Relaxed surfaces of Ba3NiIr2O9 (P63/mmc)

Miller indices refer to the conventional cell with roughly a = 5.8 Å, c = 14.4 Å. A slab's termination, or an adsorbate's site, needn't be the most stable one. Unless it was free, the lattice is the bulk crystal's, which may come from another functional.

A (0001) slab with H added as an adsorbate (6 Ba, 1 H, 4 Ir, 2 Ni and 18 O atoms, net moment 7.1 μB), relaxed in RPBE with the first 21 atoms held:
31
Lattice="5.8634 0 0 -2.9317 5.0778 0 0 0 29.1415" pbc="T T F"
Ni 0 0 7.4
O 0 1.804 7.62
O -1.369 4.176 7.62
O 1.369 4.176 7.62
Ba 2.932 1.693 7.978
Ir 0 3.385 8.874
Ba 0 0 10.284
O -1.331 2.617 10.284
O 1.331 2.617 10.284
O 0 4.922 10.284
Ir 0 3.385 11.639
O 0 1.728 12.718
Ba 2.932 1.693 12.724
O -1.435 4.214 12.718
O 1.435 4.214 12.718
Ni 0 0 13.918
O 1.497 0.864 15.118
O 4.367 0.864 15.118
O 2.932 3.35 15.118
Ba 0 3.385 15.112
Ir 2.932 1.693 16.197
O 4.322 2.495 17.435
Ba 0.056 0.033 17.494
O 2.982 0.202 17.606
O 1.666 2.482 17.606
Ir 3.167 1.829 18.956
O 4.607 0.995 19.83
Ba 0.178 3.488 19.814
O 3.165 3.493 19.83
O 1.934 1.116 20.453
H 2.417 1.395 21.253

A (0001) slab with H added as an adsorbate (6 Ba, 1 H, 4 Ir, 2 Ni and 18 O atoms, net moment 9.8 μB), relaxed in RPBE with the first 21 atoms held:
31
Lattice="5.8634 0 0 -2.9317 5.0778 0 0 0 29.1415" pbc="T T F"
Ni 0 0 7.4
O 0 1.804 7.62
O -1.369 4.176 7.62
O 1.369 4.176 7.62
Ba 2.932 1.693 7.978
Ir 0 3.385 8.874
Ba 0 0 10.284
O -1.331 2.617 10.284
O 1.331 2.617 10.284
O 0 4.922 10.284
Ir 0 3.385 11.639
O 0 1.728 12.718
Ba 2.932 1.693 12.724
O -1.435 4.214 12.718
O 1.435 4.214 12.718
Ni 0 0 13.918
O 1.497 0.864 15.118
O 4.367 0.864 15.118
O 2.932 3.35 15.118
Ba 0 3.385 15.112
Ir 2.932 1.693 16.197
O 2.926 0.086 17.441
Ba 2.933 5.028 17.418
O 1.623 2.391 17.618
O 4.256 2.38 17.616
Ir 2.943 1.409 18.948
O 4.393 0.538 19.816
O 1.496 0.575 19.829
Ba -0.008 3.011 19.981
H 2.913 3.785 20.163
O 3.012 2.858 20.458

A (0001) slab (6 Ba, 4 Ir, 2 Ni and 18 O atoms, net moment 11.3 μB), relaxed in RPBE with the first 21 atoms held:
30
Lattice="5.8634 0 0 -2.9317 5.0778 0 0 0 29.1415" pbc="T T F"
Ni 0 0 7.4
O 0 1.804 7.62
O -1.369 4.176 7.62
O 1.369 4.176 7.62
Ba 2.932 1.693 7.978
Ir 0 3.385 8.874
Ba 0 0 10.284
O -1.331 2.617 10.284
O 1.331 2.617 10.284
O 0 4.922 10.284
Ir 0 3.385 11.639
O 0 1.728 12.718
Ba 2.932 1.693 12.724
O -1.435 4.214 12.718
O 1.435 4.214 12.718
Ni 0 0 13.918
O 1.497 0.864 15.118
O 4.367 0.864 15.118
O 2.932 3.35 15.118
Ba 0 3.385 15.112
Ir 2.932 1.693 16.197
O 2.933 0.158 17.546
O 1.603 2.461 17.546
O 4.262 2.46 17.546
Ba 0.002 0.001 17.583
Ir 2.932 1.693 18.995
O 1.524 0.88 19.919
O 4.337 0.878 19.923
O 2.929 3.316 19.923
Ba 0.004 3.388 19.896
